Relaxed structures from a DFT study of the etch step *TiCl + *Cl → TiCl2(g) (the Ti is an adatom, and takes Cl from the terrace) on Ti(0001) with 0.8 Cl per nm² on its terrace

They can include metastable forms and reference structures, such as a clean host or a free molecule. Learned potentials proposed many of the starting structures, and made any amorphous part.

A slab (Cl2Ti65, net moment 7.4 μB), relaxed in r2SCAN+rVV10 with the first 32 atoms held:
67
Lattice="11.7103 0 0 -5.8552 10.1414 0 0 0 22.5" pbc="T T F"
Ti 0 1.69 6
Ti 2.928 1.69 6
Ti 5.855 1.69 6
Ti 8.783 1.69 6
Ti -1.464 4.226 6
Ti 1.464 4.226 6
Ti 4.391 4.226 6
Ti 7.319 4.226 6
Ti -2.928 6.761 6
Ti 0 6.761 6
Ti 2.928 6.761 6
Ti 5.855 6.761 6
Ti -4.391 9.296 6
Ti -1.464 9.296 6
Ti 1.464 9.296 6
Ti 4.391 9.296 6
Ti 1.464 0.845 8.313
Ti 4.391 0.845 8.313
Ti 7.319 0.845 8.313
Ti 10.246 0.845 8.313
Ti 0 3.381 8.313
Ti 2.928 3.381 8.313
Ti 5.855 3.381 8.313
Ti 8.783 3.381 8.313
Ti -1.464 5.916 8.313
Ti 1.464 5.916 8.313
Ti 4.391 5.916 8.313
Ti 7.319 5.916 8.313
Ti -2.928 8.451 8.313
Ti 0 8.451 8.313
Ti 2.928 8.451 8.313
Ti 5.855 8.451 8.313
Ti 1.348 4.273 10.615
Ti 4.496 4.282 10.609
Ti 2.952 1.565 10.668
Ti 0.062 1.722 10.794
Ti 5.803 1.715 10.818
Ti 8.772 1.693 10.752
Ti -1.466 4.186 10.809
Ti 7.328 4.199 10.798
Ti -2.934 6.744 10.77
Ti 2.927 6.689 10.791
Ti -0.005 6.79 10.768
Ti 5.847 6.782 10.791
Ti -4.43 9.32 10.763
Ti -1.407 9.32 10.809
Ti 1.48 9.263 10.832
Ti 4.38 9.278 10.769
Ti 2.924 3.401 12.554
Ti 10.257 0.856 12.932
Ti -2.953 8.462 12.909
Ti 1.514 0.912 13.036
Ti 7.335 0.867 12.996
Ti 0.122 3.396 13.041
Ti 5.725 3.427 13.002
Ti 8.775 3.354 12.992
Ti 1.459 5.814 12.996
Ti 4.381 5.809 13.018
Ti -1.449 5.9 12.967
Ti 7.302 5.899 12.982
Ti -0.023 8.399 13.039
Ti 2.989 8.362 13.03
Ti 5.872 8.469 12.966
Ti 4.33 0.913 13.103
Ti 2.895 3.881 14.832
Cl 0.036 10.12 14.842
Cl 2.915 6.493 14.98

A slab (Cl2Ti65, net moment 7.4 μB), relaxed in r2SCAN+rVV10 with the first 32 atoms held:
67
Lattice="11.7103 0 0 -5.8552 10.1414 0 0 0 22.5" pbc="T T F"
Ti 0 1.69 6
Ti 2.928 1.69 6
Ti 5.855 1.69 6
Ti 8.783 1.69 6
Ti -1.464 4.226 6
Ti 1.464 4.226 6
Ti 4.391 4.226 6
Ti 7.319 4.226 6
Ti -2.928 6.761 6
Ti 0 6.761 6
Ti 2.928 6.761 6
Ti 5.855 6.761 6
Ti -4.391 9.296 6
Ti -1.464 9.296 6
Ti 1.464 9.296 6
Ti 4.391 9.296 6
Ti 1.464 0.845 8.313
Ti 4.391 0.845 8.313
Ti 7.319 0.845 8.313
Ti 10.246 0.845 8.313
Ti 0 3.381 8.313
Ti 2.928 3.381 8.313
Ti 5.855 3.381 8.313
Ti 8.783 3.381 8.313
Ti -1.464 5.916 8.313
Ti 1.464 5.916 8.313
Ti 4.391 5.916 8.313
Ti 7.319 5.916 8.313
Ti -2.928 8.451 8.313
Ti 0 8.451 8.313
Ti 2.928 8.451 8.313
Ti 5.855 8.451 8.313
Ti 2.96 1.569 10.627
Ti 1.355 4.285 10.616
Ti 4.483 4.289 10.653
Ti 0.059 1.728 10.808
Ti 5.821 1.72 10.822
Ti 8.802 1.673 10.772
Ti -1.467 4.204 10.777
Ti 7.327 4.201 10.771
Ti 2.934 6.69 10.777
Ti -2.936 6.757 10.769
Ti 0.019 6.802 10.801
Ti 5.82 6.776 10.797
Ti -4.415 9.301 10.761
Ti -1.416 9.307 10.835
Ti 1.443 9.289 10.799
Ti 4.409 9.328 10.773
Ti 2.907 3.381 12.559
Ti 8.769 3.372 12.95
Ti 2.962 8.412 12.923
Ti -2.951 8.461 12.944
Ti 1.562 0.912 13.014
Ti 7.356 0.86 13.006
Ti 10.3 0.882 13.037
Ti 0.09 3.431 13.031
Ti 5.774 3.432 13.005
Ti 1.501 5.807 13.008
Ti -1.448 5.912 12.961
Ti 7.302 5.902 12.959
Ti 5.865 8.451 12.962
Ti 4.307 0.95 13.077
Ti 4.348 5.857 13.054
Ti 0.017 8.418 13.08
Cl 5.855 0.05 14.838
Ti 2.486 3.165 14.839
Cl 0.241 1.824 14.995

A slab (Cl2Ti65, net moment 7.5 μB), relaxed in r2SCAN+rVV10 with the first 32 atoms held:
67
Lattice="11.7103 0 0 -5.8552 10.1414 0 0 0 22.5" pbc="T T F"
Ti 0 1.69 6
Ti 2.928 1.69 6
Ti 5.855 1.69 6
Ti 8.783 1.69 6
Ti -1.464 4.226 6
Ti 1.464 4.226 6
Ti 4.391 4.226 6
Ti 7.319 4.226 6
Ti -2.928 6.761 6
Ti 0 6.761 6
Ti 2.928 6.761 6
Ti 5.855 6.761 6
Ti -4.391 9.296 6
Ti -1.464 9.296 6
Ti 1.464 9.296 6
Ti 4.391 9.296 6
Ti 1.464 0.845 8.313
Ti 4.391 0.845 8.313
Ti 7.319 0.845 8.313
Ti 10.246 0.845 8.313
Ti 0 3.381 8.313
Ti 2.928 3.381 8.313
Ti 5.855 3.381 8.313
Ti 8.783 3.381 8.313
Ti -1.464 5.916 8.313
Ti 1.464 5.916 8.313
Ti 4.391 5.916 8.313
Ti 7.319 5.916 8.313
Ti -2.928 8.451 8.313
Ti 0 8.451 8.313
Ti 2.928 8.451 8.313
Ti 5.855 8.451 8.313
Ti 2.943 1.569 10.638
Ti 1.363 4.279 10.618
Ti 0.06 1.726 10.742
Ti 8.793 1.696 10.738
Ti 4.492 4.303 10.651
Ti 1.491 9.284 10.739
Ti 5.785 1.732 10.804
Ti -1.477 4.223 10.835
Ti 7.31 4.175 10.765
Ti -2.88 6.747 10.785
Ti 2.926 6.705 10.788
Ti 0 6.769 10.812
Ti 5.834 6.799 10.828
Ti -4.424 9.282 10.788
Ti -1.424 9.337 10.788
Ti 4.415 9.278 10.812
Ti 2.925 3.375 12.559
Ti 7.293 0.854 12.916
Ti 10.277 0.904 12.916
Ti 7.347 5.882 12.923
Ti 1.504 0.919 12.988
Ti 0.069 3.331 13.01
Ti 5.752 3.415 13.04
Ti 8.741 3.353 12.969
Ti 1.514 5.837 13.006
Ti 2.897 8.438 12.993
Ti -2.91 8.469 12.952
Ti 0.022 8.482 12.954
Ti 4.314 0.931 13.06
Ti 4.345 5.831 13.076
Ti -1.437 5.913 13.088
Ti 5.903 8.48 13.077
Ti 2.503 3.53 14.836
Cl 4.381 7.623 14.845
Cl 0.205 4.932 14.963

A slab (Cl2Ti65, net moment 4.4 μB), relaxed in r2SCAN+rVV10 with the first 32 atoms held:
67
Lattice="11.7103 0 0 -5.8552 10.1414 0 0 0 22.5" pbc="T T F"
Ti 0 1.69 6
Ti 2.928 1.69 6
Ti 5.855 1.69 6
Ti 8.783 1.69 6
Ti -1.464 4.226 6
Ti 1.464 4.226 6
Ti 4.391 4.226 6
Ti 7.319 4.226 6
Ti -2.928 6.761 6
Ti 0 6.761 6
Ti 2.928 6.761 6
Ti 5.855 6.761 6
Ti -4.391 9.296 6
Ti -1.464 9.296 6
Ti 1.464 9.296 6
Ti 4.391 9.296 6
Ti 1.464 0.845 8.313
Ti 4.391 0.845 8.313
Ti 7.319 0.845 8.313
Ti 10.246 0.845 8.313
Ti 0 3.381 8.313
Ti 2.928 3.381 8.313
Ti 5.855 3.381 8.313
Ti 8.783 3.381 8.313
Ti -1.464 5.916 8.313
Ti 1.464 5.916 8.313
Ti 4.391 5.916 8.313
Ti 7.319 5.916 8.313
Ti -2.928 8.451 8.313
Ti 0 8.451 8.313
Ti 2.928 8.451 8.313
Ti 5.855 8.451 8.313
Ti 2.958 1.529 10.61
Ti 4.546 4.279 10.609
Ti 8.8 1.691 10.742
Ti 1.307 4.315 10.656
Ti 1.472 9.279 10.742
Ti 5.788 1.728 10.838
Ti 0.092 1.769 10.784
Ti -1.475 4.179 10.8
Ti 7.324 4.168 10.795
Ti 2.906 6.642 10.783
Ti -2.946 6.771 10.764
Ti 0.034 6.792 10.801
Ti 5.812 6.798 10.792
Ti -4.448 9.316 10.791
Ti -1.412 9.321 10.794
Ti 4.401 9.288 10.773
Ti 2.917 3.386 12.44
Ti 7.346 0.829 12.915
Ti 10.306 0.871 12.931
Ti -1.481 5.924 12.922
Ti 7.278 5.895 12.947
Ti 2.933 8.385 12.931
Ti -2.931 8.498 12.945
Ti 1.529 0.965 12.999
Ti 8.761 3.353 12.983
Ti 4.32 5.8 13
Ti 0.012 8.483 12.982
Ti 5.844 8.457 13.015
Ti 4.31 0.936 13.135
Ti 0.063 3.406 13.148
Ti 5.735 3.41 13.132
Ti 1.475 5.85 13.147
Ti 2.943 3.367 14.764
Cl 4.991 2.194 15.295
Cl 0.907 4.553 15.317

A slab (Cl2Ti65, net moment 4.5 μB), relaxed in r2SCAN+rVV10 with the first 32 atoms held:
67
Lattice="11.7103 0 0 -5.8552 10.1414 0 0 0 22.5" pbc="T T F"
Ti 0 1.69 6
Ti 2.928 1.69 6
Ti 5.855 1.69 6
Ti 8.783 1.69 6
Ti -1.464 4.226 6
Ti 1.464 4.226 6
Ti 4.391 4.226 6
Ti 7.319 4.226 6
Ti -2.928 6.761 6
Ti 0 6.761 6
Ti 2.928 6.761 6
Ti 5.855 6.761 6
Ti -4.391 9.296 6
Ti -1.464 9.296 6
Ti 1.464 9.296 6
Ti 4.391 9.296 6
Ti 1.464 0.845 8.313
Ti 4.391 0.845 8.313
Ti 7.319 0.845 8.313
Ti 10.246 0.845 8.313
Ti 0 3.381 8.313
Ti 2.928 3.381 8.313
Ti 5.855 3.381 8.313
Ti 8.783 3.381 8.313
Ti -1.464 5.916 8.313
Ti 1.464 5.916 8.313
Ti 4.391 5.916 8.313
Ti 7.319 5.916 8.313
Ti -2.928 8.451 8.313
Ti 0 8.451 8.313
Ti 2.928 8.451 8.313
Ti 5.855 8.451 8.313
Ti 2.914 1.537 10.634
Ti 1.324 4.306 10.613
Ti 4.517 4.314 10.633
Ti 4.392 9.295 10.728
Ti 0.092 1.739 10.828
Ti 5.77 1.739 10.771
Ti 8.768 1.7 10.757
Ti -1.465 4.165 10.786
Ti 7.342 4.19 10.798
Ti 2.931 6.659 10.829
Ti -2.938 6.765 10.774
Ti 0.05 6.794 10.785
Ti 5.813 6.781 10.791
Ti -4.43 9.325 10.791
Ti -1.421 9.294 10.797
Ti 1.45 9.304 10.757
Ti 2.939 3.375 12.477
Ti 10.244 0.84 12.916
Ti 7.27 0.873 12.938
Ti -1.432 5.898 12.934
Ti 2.931 8.457 12.92
Ti 4.354 0.915 13.02
Ti 5.775 3.378 13.02
Ti 8.811 3.36 12.993
Ti 7.298 5.902 12.962
Ti 0.035 8.437 12.993
Ti -2.926 8.474 12.959
Ti 5.843 8.458 12.951
Ti 1.548 0.908 13.134
Ti 0.146 3.414 13.1
Ti 1.506 5.772 13.099
Ti 4.38 5.812 13.132
Ti 2.656 3.541 14.817
Cl 0.781 2.078 15.268
Cl 2.982 5.897 15.264

A slab (Cl2Ti65, net moment 5.2 μB), relaxed in r2SCAN+rVV10 with the first 32 atoms held:
67
Lattice="11.7103 0 0 -5.8552 10.1414 0 0 0 22.5" pbc="T T F"
Ti 0 1.69 6
Ti 2.928 1.69 6
Ti 5.855 1.69 6
Ti 8.783 1.69 6
Ti -1.464 4.226 6
Ti 1.464 4.226 6
Ti 4.391 4.226 6
Ti 7.319 4.226 6
Ti -2.928 6.761 6
Ti 0 6.761 6
Ti 2.928 6.761 6
Ti 5.855 6.761 6
Ti -4.391 9.296 6
Ti -1.464 9.296 6
Ti 1.464 9.296 6
Ti 4.391 9.296 6
Ti 1.464 0.845 8.313
Ti 4.391 0.845 8.313
Ti 7.319 0.845 8.313
Ti 10.246 0.845 8.313
Ti 0 3.381 8.313
Ti 2.928 3.381 8.313
Ti 5.855 3.381 8.313
Ti 8.783 3.381 8.313
Ti -1.464 5.916 8.313
Ti 1.464 5.916 8.313
Ti 4.391 5.916 8.313
Ti 7.319 5.916 8.313
Ti -2.928 8.451 8.313
Ti 0 8.451 8.313
Ti 2.928 8.451 8.313
Ti 5.855 8.451 8.313
Ti 1.332 4.314 10.617
Ti 4.519 4.306 10.622
Ti 2.927 1.532 10.666
Ti 0.093 1.712 10.754
Ti 5.747 1.727 10.802
Ti 8.794 1.699 10.755
Ti -1.48 4.196 10.818
Ti 7.321 4.163 10.78
Ti -2.899 6.728 10.774
Ti 2.93 6.687 10.771
Ti 0.003 6.79 10.831
Ti 5.85 6.792 10.793
Ti -4.431 9.316 10.792
Ti 1.486 9.284 10.751
Ti 4.401 9.276 10.763
Ti -1.405 9.351 10.788
Ti 2.923 3.423 12.489
Ti 7.272 0.871 12.921
Ti 10.285 0.86 12.92
Ti 7.311 5.884 12.944
Ti -2.902 8.445 12.894
Ti 2.933 8.417 12.948
Ti 0.077 3.32 12.999
Ti 5.752 3.402 13.018
Ti 8.761 3.358 12.992
Ti -1.435 5.891 13.049
Ti 1.536 5.881 13.04
Ti 4.358 5.854 13.023
Ti 0.012 8.503 12.979
Ti 5.856 8.459 13
Ti 1.487 0.909 13.122
Ti 4.308 0.933 13.172
Ti 2.489 3.335 14.799
Cl 0.459 4.797 15.06
Cl 2.899 1.013 15.319
